Relaxed crystal structures

HgCrF5 (C2/c), relaxed in r2SCAN+U:
{"group": "C2/c", "cell": {"a": 8.647, "b": 6.505, "c": 7.601, "beta": 113.08}, "sites": [["Hg", "4e", 0, 0.4673, 0.25], ["Cr", "4a", 0, 0, 0], ["F", "4e", 0, 0.0559, 0.25], ["F", "8f", 0.0515, 0.2845, 0.9933], ["F", "8f", 0.2296, 0.074, 0.616]]}

CsCr2F6 (I41/amd), relaxed in r2SCAN+U:
{"group": "I4_1/amd", "origin": 2, "cell": {"a": 7.516, "c": 10.208}, "sites": [["Cs", "4a", 0, 0.75, 0.125], ["Cr", "8d", 0, 0, 0.5], ["F", "8e", 0, 0.25, 0.1774], ["F", "16g", 0.3096, 0.5596, 0.875]]}

CsCr2F6 (C2/m), relaxed in PBE+U:
{"group": "C2/m", "cell": {"a": 12.81, "b": 7.412, "c": 7.579, "beta": 121.78}, "sites": [["Cs", "4i", 0.3728, 0, 0.6267], ["Cr", "2a", 0, 0, 0], ["Cr", "2c", 0, 0, 0.5], ["Cr", "4e", 0.25, 0.25, 0], ["F", "4i", 0.0474, 0, 0.2899], ["F", "4i", 0.3207, 0, 0.0654], ["F", "8j", 0.1207, 0.1874, 0.0716], ["F", "8j", 0.1222, 0.1849, 0.645]]}

CrF4 (C2), relaxed in r2SCAN+U:
{"group": "C2", "cell": {"a": 13.567, "b": 8.786, "c": 8.342, "beta": 126.61}, "sites": [["Cr", "4c", 0.1277, 0, 0.2507], ["Cr", "4c", 0.1287, 0.7562, 0.4994], ["F", "2a", 0, 0.0891, 0], ["F", "2b", 0, 0.6632, 0.5], ["F", "4c", 0.02, 0.8753, 0.2539], ["F", "4c", 0.1094, 0.6111, 0.3428], ["F", "4c", 0.1153, 0.1378, 0.3863], ["F", "4c", 0.1308, 0.8922, 0.6518], ["F", "4c", 0.1649, 0.8798, 0.1305], ["F", "4c", 0.2376, 0.874, 0.4879], ["F", "4c", 0.2488, 0.1381, 0.2777]]}

CrF4 (I41), relaxed in r2SCAN+U:
{"group": "I4_1", "cell": {"a": 9.987, "c": 5.606}, "sites": [["Cr", "8b", 0.9578, 0.1459, 0], ["F", "4a", 0, 0, 0.2177], ["F", "4a", 0, 0, 0.7886], ["F", "8b", 0.9138, 0.2734, 0.2464], ["F", "8b", 0.9184, 0.2555, 0.7765], ["F", "8b", 0.1217, 0.1874, 1.0241]]}

CrF4 (Cc), relaxed in r2SCAN+U:
{"group": "Cc", "cell": {"a": 9.272, "b": 9.19, "c": 9.709, "beta": 118.02}, "sites": [["Cr", "4a", 0, 0.1237, 0], ["Cr", "4a", 0.1752, 0.1311, 0.3542], ["F", "4a", 0.0273, 0.0142, 0.847], ["F", "4a", 0.1203, 0.2617, 0.9868], ["F", "4a", 0.141, 0.2319, 0.4823], ["F", "4a", 0.1748, 0.0374, 0.1678], ["F", "4a", 0.3161, 0.2763, 0.3433], ["F", "4a", 0.3378, 0.0237, 0.4668], ["F", "4a", 0.3634, 0.4947, 0.9997], ["F", "4a", 0.4988, 0.2809, 0.6751]]}
